Relaxed structures: I4/mmm In(101) on P63/mmc Nb4AlC3(0001)

12 cells of In(101) on 13 of Nb4AlC3(0001), with [13-1] along [7-5-20]; the film is strained by −1.3% and −1.9% in the plane and +2.8% along its normal. The learned potential PET-MAD placed the film on the substrate, for up to three pairs of terminations. DFT then relaxed up to 6 Å on each side of the interface, with the rest of the substrate held and the rest of the film rigid, and the same atoms of each slab alone.

The interface (Al13C39In60Nb52), relaxed in r2SCAN+rVV10:
164
Lattice="-3.1353 10.8609 0 -7.8382 -8.1457 0 0 0 38.4" pbc="T T F"
Al -7.833 -4.529 7.627
Al -4.698 -4.529 7.627
Al -9.401 -1.813 7.627
Al -6.266 -1.813 7.627
Al -3.13 -1.813 7.627
Al -7.833 0.902 7.627
Al -4.698 0.902 7.627
Al -1.563 0.902 7.627
Al -9.401 3.617 7.627
Al -6.266 3.617 7.627
Al -3.13 3.617 7.627
Al -4.698 6.332 7.627
Al -3.13 9.047 7.627
Nb -6.273 -5.43 9.835
Nb -7.84 -2.714 9.835
Nb -4.705 -2.714 9.835
Nb -9.408 0.001 9.835
Nb -6.273 0.001 9.835
Nb -3.138 0.001 9.835
Nb -0.002 0.001 9.835
Nb -7.84 2.716 9.835
Nb -4.705 2.716 9.835
Nb -1.57 2.716 9.835
Nb -6.273 5.431 9.835
Nb -3.138 5.431 9.835
Nb -4.705 8.147 9.835
C -7.84 -6.336 11.01
C -6.272 -3.621 11.01
C -7.84 -0.905 11.01
C -4.705 -0.905 11.01
C -1.569 -0.905 11.01
C -9.408 1.81 11.01
C -6.272 1.81 11.01
C -3.137 1.81 11.01
C -7.84 4.525 11.01
C -4.705 4.525 11.01
C -1.57 4.525 11.01
C -6.272 7.24 11.01
C -3.137 7.24 11.01
Nb -7.84 -4.525 12.31
Nb -4.705 -4.525 12.31
Nb -9.408 -1.81 12.31
Nb -6.273 -1.81 12.31
Nb -3.138 -1.81 12.31
Nb -7.84 0.906 12.31
Nb -4.705 0.906 12.31
Nb -1.57 0.906 12.31
Nb -9.408 3.621 12.31
Nb -6.273 3.621 12.31
Nb -3.138 3.621 12.31
Nb -4.705 6.336 12.31
Nb -3.138 9.051 12.31
C -7.837 -8.144 13.639
C -6.269 -5.429 13.638
C -7.837 -2.714 13.639
C -4.703 -2.714 13.638
C -9.403 0 13.638
C -6.27 0.001 13.638
C -3.135 0.002 13.639
C -7.835 2.716 13.639
C -4.702 2.719 13.639
C -1.566 2.718 13.639
C -6.27 5.431 13.64
C -3.133 5.431 13.638
C -4.702 8.147 13.639
Nb -7.834 -6.326 14.983
Nb -6.266 -3.612 14.987
Nb -7.834 -0.898 14.987
Nb -4.698 -0.899 14.984
Nb -1.564 -0.898 14.989
Nb -9.4 1.815 14.981
Nb -6.259 1.818 14.983
Nb -3.13 1.821 14.983
Nb -7.836 4.527 14.983
Nb -4.7 4.539 14.984
Nb -1.563 4.534 14.987
Nb -6.27 7.249 14.984
Nb -3.13 7.249 14.983
C -7.838 -4.526 16.285
C -4.704 -4.521 16.282
C -9.404 -1.808 16.284
C -6.27 -1.812 16.285
C -3.143 -1.81 16.28
C -7.84 0.9 16.281
C -4.688 0.899 16.291
C -1.567 0.913 16.279
C -9.418 3.611 16.287
C -6.269 3.621 16.279
C -3.128 3.622 16.281
C -4.702 6.351 16.29
C -3.131 9.046 16.279
Nb -6.261 -5.433 17.436
Nb -7.835 -2.719 17.443
Nb -6.274 0.001 17.437
Nb -3.132 0.005 17.431
Nb -10.969 2.71 17.426
Nb -7.833 2.709 17.432
Nb -4.695 2.721 17.434
Nb -6.271 5.429 17.435
Nb -3.129 5.425 17.44
Nb -4.706 8.144 17.43
Nb -4.697 -2.709 17.455
Nb -9.414 -0.002 17.45
Nb -1.559 2.708 17.452
In -6.293 1.817 19.847
In -7.903 -6.432 19.88
In -6.29 -3.664 19.899
In -7.824 -0.895 19.891
In -4.6 -0.905 19.881
In -3.102 1.717 19.886
In -9.531 1.836 19.876
In -7.834 4.541 19.857
In -4.709 4.517 19.861
In -1.599 4.545 19.906
In -6.21 7.329 19.891
In -3.201 7.347 19.882
In -7.401 -4.544 22.629
In -4.291 -3.645 22.649
In -3.395 -0.359 22.615
In -0.228 0.418 22.624
In -1.894 5.929 22.647
In -4.317 8.152 22.59
In -6.521 -1.315 22.655
In -8.867 0.929 22.66
In -5.809 1.856 22.732
In -2.695 2.776 22.668
In -8.092 4.135 22.729
In -5.022 4.972 22.724
In -7.489 -4.431 25.679
In -4.354 -3.526 25.679
In -6.705 -1.264 25.679
In -3.57 -0.358 25.679
In -0.435 0.547 25.679
In -9.057 0.999 25.679
In -5.921 1.904 25.679
In -2.786 2.809 25.679
In -8.273 4.167 25.679
In -5.138 5.072 25.679
In -2.002 5.977 25.679
In -4.354 8.24 25.679
In -5.642 -4.873 28.403
In -7.993 -2.61 28.403
In -4.858 -1.705 28.403
In -1.723 -0.8 28.403
In -7.209 0.558 28.403
In -4.074 1.463 28.403
In -0.939 2.368 28.403
In -9.561 2.82 28.403
In -6.426 3.725 28.403
In -3.29 4.63 28.403
In -5.642 6.893 28.403
In -2.506 7.798 28.403
In -6.93 -6.208 31.158
In -6.146 -3.04 31.158
In -3.011 -2.135 31.158
In -8.498 -0.778 31.158
In -5.363 0.128 31.158
In -2.227 1.033 31.158
In -7.714 2.39 31.158
In -4.579 3.295 31.158
In -1.444 4.2 31.158
In -6.93 5.558 31.158
In -3.795 6.463 31.158
In -3.011 9.631 31.158

The strained slab of I4/mmm In(101) alone (In60), relaxed in r2SCAN+rVV10:
60
Lattice="-3.1353 10.8609 0 -7.8382 -8.1457 0 0 0 24" pbc="T T F"
In -6.879 -6.347 6.358
In -6.095 -3.179 6.358
In -2.96 -2.274 6.358
In -8.447 -0.917 6.358
In -5.311 -0.012 6.358
In -2.176 0.893 6.358
In -7.663 2.251 6.358
In -4.527 3.156 6.358
In -1.392 4.061 6.358
In -6.879 5.419 6.358
In -3.744 6.324 6.358
In -2.96 9.492 6.358
In -7.359 -4.537 9.175
In -4.224 -3.632 9.175
In -6.575 -1.37 9.175
In -3.44 -0.465 9.175
In -0.304 0.44 9.175
In -8.926 0.893 9.175
In -5.791 1.798 9.175
In -2.656 2.703 9.175
In -8.143 4.061 9.175
In -5.007 4.966 9.175
In -1.872 5.871 9.175
In -4.224 8.134 9.175
In -5.553 -4.958 11.981
In -7.904 -2.695 11.981
In -4.769 -1.79 11.981
In -1.633 -0.885 11.981
In -7.12 0.473 11.981
In -3.985 1.378 11.981
In -0.85 2.283 11.981
In -9.472 2.735 11.981
In -6.336 3.64 11.981
In -3.201 4.545 11.981
In -5.553 6.808 11.981
In -2.417 7.713 11.981
In -6.841 -6.305 14.705
In -6.057 -3.137 14.705
In -2.921 -2.232 14.705
In -8.408 -0.874 14.705
In -5.273 0.031 14.705
In -2.138 0.936 14.705
In -7.624 2.294 14.705
In -4.489 3.199 14.705
In -1.354 4.104 14.705
In -6.841 5.461 14.705
In -3.705 6.366 14.705
In -2.921 9.534 14.705
In -7.345 -4.472 17.459
In -4.21 -3.567 17.459
In -6.561 -1.304 17.459
In -3.426 -0.399 17.459
In -0.291 0.506 17.459
In -8.913 0.959 17.459
In -5.778 1.864 17.459
In -2.642 2.769 17.459
In -8.129 4.126 17.459
In -4.994 5.031 17.459
In -1.859 5.936 17.459
In -4.21 8.199 17.459
